Relaxed structures: MnRhPt6

In MnRhPt6, one Rh atom in 4 was replaced by Ni or Ag. All runs used one cell of 32 atoms, in which the atoms and the lattice relaxed.

Ni substituting for Rh in MnRhPt6 (I4/mmm), 1 in 4, spin-polarized, relaxed in PBEsol:
{"group": "I4/mmm", "cell": {"a": 7.751, "c": 15.472}, "sites": [["Mn", "4c", 0, 0.5, 0], ["Mn", "4e", 0, 0, 0.2498], ["Ni", "2b", 0, 0, 0.5], ["Pt", "8f", 0.25, 0.25, 0.25], ["Pt", "8h", 0.2488, 0.2488, 0.5], ["Pt", "16n", 0, 0.2479, 0.3759], ["Pt", "16n", 0, 0.2513, 0.1248], ["Rh", "2a", 0, 0, 0], ["Rh", "4d", 0, 0.5, 0.25]]}

Ag substituting for Rh in MnRhPt6 (I4/mmm), 1 in 4, spin-polarized, relaxed in PBEsol:
{"group": "I4/mmm", "cell": {"a": 7.782, "c": 15.535}, "sites": [["Ag", "2b", 0, 0, 0.5], ["Mn", "4c", 0, 0.5, 0], ["Mn", "4e", 0, 0, 0.251], ["Pt", "8f", 0.25, 0.25, 0.25], ["Pt", "8h", 0.2469, 0.2469, 0], ["Pt", "16n", 0, 0.2503, 0.1254], ["Pt", "16n", 0, 0.2523, 0.3739], ["Rh", "2a", 0, 0, 0], ["Rh", "4d", 0, 0.5, 0.25]]}
